Relaxed crystal structures

Ir2WO7 (Pmmm), relaxed in r2SCAN+rVV10:
{"group": "Pmmm", "cell": {"a": 3.723, "b": 5.46, "c": 6.55}, "sites": [["Ir", "2m", 0, 0.256, 0], ["W", "1c", 0, 0, 0.5], ["O", "1d", 0.5, 0, 0.5], ["O", "2o", 0.5, 0.2533, 0], ["O", "4u", 0, 0.2387, 0.2885]]}

Ir2WO7 (P-1), relaxed in r2SCAN+rVV10:
{"group": "P-1", "cell": {"a": 5.371, "b": 4.644, "c": 9.022, "alpha": 75.77, "beta": 93.95, "gamma": 90.36}, "sites": [["Ir", "1a", 0, 0, 0], ["Ir", "1e", 0.5, 0.5, 0], ["Ir", "2i", 0.1961, 0.366, 0.2854], ["W", "2i", 0.6976, 0.8481, 0.3187], ["O", "2i", 0.1948, 0.2957, 0.0785], ["O", "2i", 0.6961, 0.1322, 0.0818], ["O", "2i", 0.9859, 0.7234, 0.2087], ["O", "2i", 0.5022, 0.5873, 0.2066], ["O", "2i", 0.9046, 0.1362, 0.3526], ["O", "2i", 0.4122, 0.0199, 0.3489], ["O", "2i", 0.7524, 0.5841, 0.4999]]}

Ir2WO7 (P21), relaxed in r2SCAN+rVV10:
{"group": "P2_1", "cell": {"a": 5.325, "b": 4.696, "c": 35.35, "beta": 95}, "sites": [["Ir", "2a", 0.7499, 0.002, 0], ["Ir", "2a", 0.4407, 0.002, 0.072], ["Ir", "2a", 0.941, 0.502, 0.072], ["Ir", "2a", 0.1316, 0.002, 0.1442], ["Ir", "2a", 0.6325, 0.5018, 0.1439], ["Ir", "2a", 0.8186, 0.0045, 0.2162], ["Ir", "2a", 0.3265, 0.5017, 0.2155], ["Ir", "2a", 0.0247, 0.5, 0.286], ["W", "2a", 0.5291, -0.0017, 0.2962], ["W", "2a", 0.1359, 0.4851, 0.385], ["W", "2a", 0.6421, -0.0177, 0.4022], ["W", "2a", 0.753, -0.0121, 0.5092], ["O", "2a", 0.9559, 0.3192, 0.0214], ["O", "2a", 0.4558, 0.1849, 0.0214], ["O", "2a", 0.2351, 0.6849, 0.0506], ["O", "2a", 0.7352, 0.8194, 0.0506], ["O", "2a", 0.6461, 0.3198, 0.0933], ["O", "2a", 0.146, 0.1836, 0.0934], ["O", "2a", 0.9268, 0.6842, 0.1227], ["O", "2a", 0.4264, 0.82, 0.1227], ["O", "2a", 0.3355, 0.3219, 0.1649], ["O", "2a", 0.8352, 0.1822, 0.1651], ["O", "2a", 0.62, 0.6828, 0.1948], ["O", "2a", 0.1188, 0.8227, 0.1949], ["O", "2a", 0.02, 0.3328, 0.2351], ["O", "2a", 0.5209, 0.1777, 0.2365], ["O", "2a", 0.3281, 0.6875, 0.2669], ["O", "2a", 0.81, 0.8224, 0.2674], ["O", "2a", 0.7362, 0.3012, 0.3033], ["O", "2a", 0.2401, 0.1837, 0.3025], ["O", "2a", 0.5866, 0.8406, 0.3415], ["O", "2a", 0.0816, 0.6363, 0.3393], ["O", "2a", 0.9247, 0.1796, 0.3803], ["O", "2a", 0.4319, 0.2913, 0.38], ["O", "2a", 0.3446, 0.7921, 0.4075], ["O", "2a", 0.855, 0.678, 0.4072], ["O", "2a", 0.1957, 0.35, 0.4449], ["O", "2a", 0.6939, 0.1195, 0.4482], ["O", "2a", 0.5447, 0.6784, 0.4865], ["O", "2a", 0.034, 0.7913, 0.4868]]}

Ir2WO7 (Pc), relaxed in r2SCAN+rVV10:
{"group": "Pc", "cell": {"a": 35.117, "b": 4.658, "c": 5.396, "beta": 91.05}, "sites": [["Ir", "2a", 0, 0.7531, 0.75], ["Ir", "2a", 0.0728, 0.7521, 0.4363], ["Ir", "2a", 0.1453, 0.7506, 0.1015], ["Ir", "2a", 0.2172, 0.7501, 0.7641], ["W", "2a", 0.2931, 0.7435, 0.4339], ["W", "2a", 0.3972, 0.7606, 0.5691], ["W", "2a", 0.5027, 0.7383, 0.6389], ["W", "2a", 0.6082, 0.7633, 0.7121], ["Ir", "2a", 0.7091, 0.7298, 0.7457], ["Ir", "2a", 0.7818, 0.7525, 0.0699], ["Ir", "2a", 0.8546, 0.7511, 0.76], ["Ir", "2a", 0.9274, 0.7468, 0.4493], ["O", "2a", 0.0241, 0.0318, 0.9823], ["O", "2a", 0.0502, 0.4491, 0.2272], ["O", "2a", 0.0952, 0.0578, 0.6423], ["O", "2a", 0.1232, 0.4402, 0.898], ["O", "2a", 0.1669, 0.064, 0.3017], ["O", "2a", 0.1959, 0.4318, 0.5667], ["O", "2a", 0.2395, 0.0796, -0.0446], ["O", "2a", 0.2697, 0.4364, 0.2423], ["O", "2a", 0.3038, 0.0615, 0.6545], ["O", "2a", 0.3388, 0.6037, 0.503], ["O", "2a", 0.3772, 0.9439, 0.8369], ["O", "2a", 0.4046, 0.5673, 0.2442], ["O", "2a", 0.4441, 0.8885, 0.5818], ["O", "2a", 0.4827, 0.4445, 0.4077], ["O", "2a", 0.5098, 0.9337, 0.3155], ["O", "2a", 0.5497, 0.6125, 0.653], ["O", "2a", 0.5879, 0.0555, 0.4803], ["O", "2a", 0.6148, 0.4343, -0.1144], ["O", "2a", 0.6553, 0.8977, 0.7265], ["O", "2a", 0.6889, 0.5373, 0.4641], ["O", "2a", 0.7311, 1.046, 0.5356], ["O", "2a", 0.7585, 0.531, 0.7975], ["O", "2a", 0.8065, 1.016, 0.3153], ["O", "2a", 0.8317, 0.4517, 0.5461], ["O", "2a", 0.8779, 1.045, -0.0257], ["O", "2a", 0.9028, 0.4753, 0.2107], ["O", "2a", 0.9517, 0.9851, 0.709], ["O", "2a", 0.9755, 0.4896, -0.0072]]}

Ir2WO7 (P21/c), relaxed in r2SCAN+rVV10:
{"group": "P2_1/c", "cell": {"a": 5.369, "b": 4.637, "c": 18.699, "beta": 110.58}, "sites": [["Ir", "4e", 0.7446, 0.7663, 0.7513], ["Ir", "4e", 0.0894, 0.264, 0.892], ["W", "4e", 0.6095, 0.7605, 0.9101], ["O", "4e", 0.9861, 0.0965, 0.789], ["O", "4e", 0.4869, 0.9382, 0.7915], ["O", "4e", 0.8387, 0.5848, 0.8542], ["O", "4e", 0.3553, 0.4502, 0.8528], ["O", "4e", 0.8327, 0.0649, 0.9259], ["O", "4e", 0.3386, 0.9493, 0.9246], ["O", "4e", 0.7535, 0.5842, 0.0004]]}

Ir2WO7 (P21/c), relaxed in r2SCAN+rVV10:
{"group": "P2_1/c", "cell": {"a": 9.73, "b": 4.635, "c": 10.234, "beta": 97.31}, "sites": [["W", "4e", 0.1392, -0.017, 0.2682], ["Ir", "4e", 0.2963, 0.0058, 0.5623], ["Ir", "4e", 0.4315, -0.0003, 0.8542], ["O", "4e", 0.8515, 0.3342, 0.0618], ["O", "4e", 0.0033, 0.264, 0.3111], ["O", "4e", 0.1799, 0.3025, 0.6273], ["O", "4e", 0.3015, 0.301, 0.8894], ["O", "4e", 0.4475, 0.3168, 0.1845], ["O", "4e", 0.5815, 0.3097, 0.4773], ["O", "4e", 0.7183, 0.3049, 0.7658]]}

Ir2WO7 (P21/c), relaxed in r2SCAN+rVV10:
{"group": "P2_1/c", "cell": {"a": 35.738, "b": 4.569, "c": 5.439, "beta": 89.37}, "sites": [["Ir", "4e", 0.0358, 0, 0.3275], ["Ir", "4e", 0.1073, 0.4998, 0.4828], ["Ir", "4e", 0.1789, 0.0004, 0.6385], ["Ir", "4e", 0.2501, 0.5018, 0.7943], ["W", "4e", 0.3279, 0.0144, -0.0357], ["W", "4e", 0.4575, 0.9782, 0.3515], ["O", "4e", 0.014, 0.1882, 0.6275], ["O", "4e", 0.0575, 0.6882, 0.5277], ["O", "4e", 0.0856, 0.1883, 0.2827], ["O", "4e", 0.1291, 0.6884, 0.1832], ["O", "4e", 0.1571, 0.1893, 0.9373], ["O", "4e", 0.2005, 0.6901, 0.8397], ["O", "4e", 0.2286, 0.1891, 0.5933], ["O", "4e", 0.2721, 0.6868, 0.4958], ["O", "4e", 0.3003, 0.2058, 0.2559], ["O", "4e", 0.3392, 0.7242, 0.2043], ["O", "4e", 0.367, 0.2185, -0.0019], ["O", "4e", 0.4173, 0.7871, 0.3735], ["O", "4e", 0.4474, 0.2681, 0.5978], ["O", "4e", 0.4851, 0.7857, 0.6318]]}
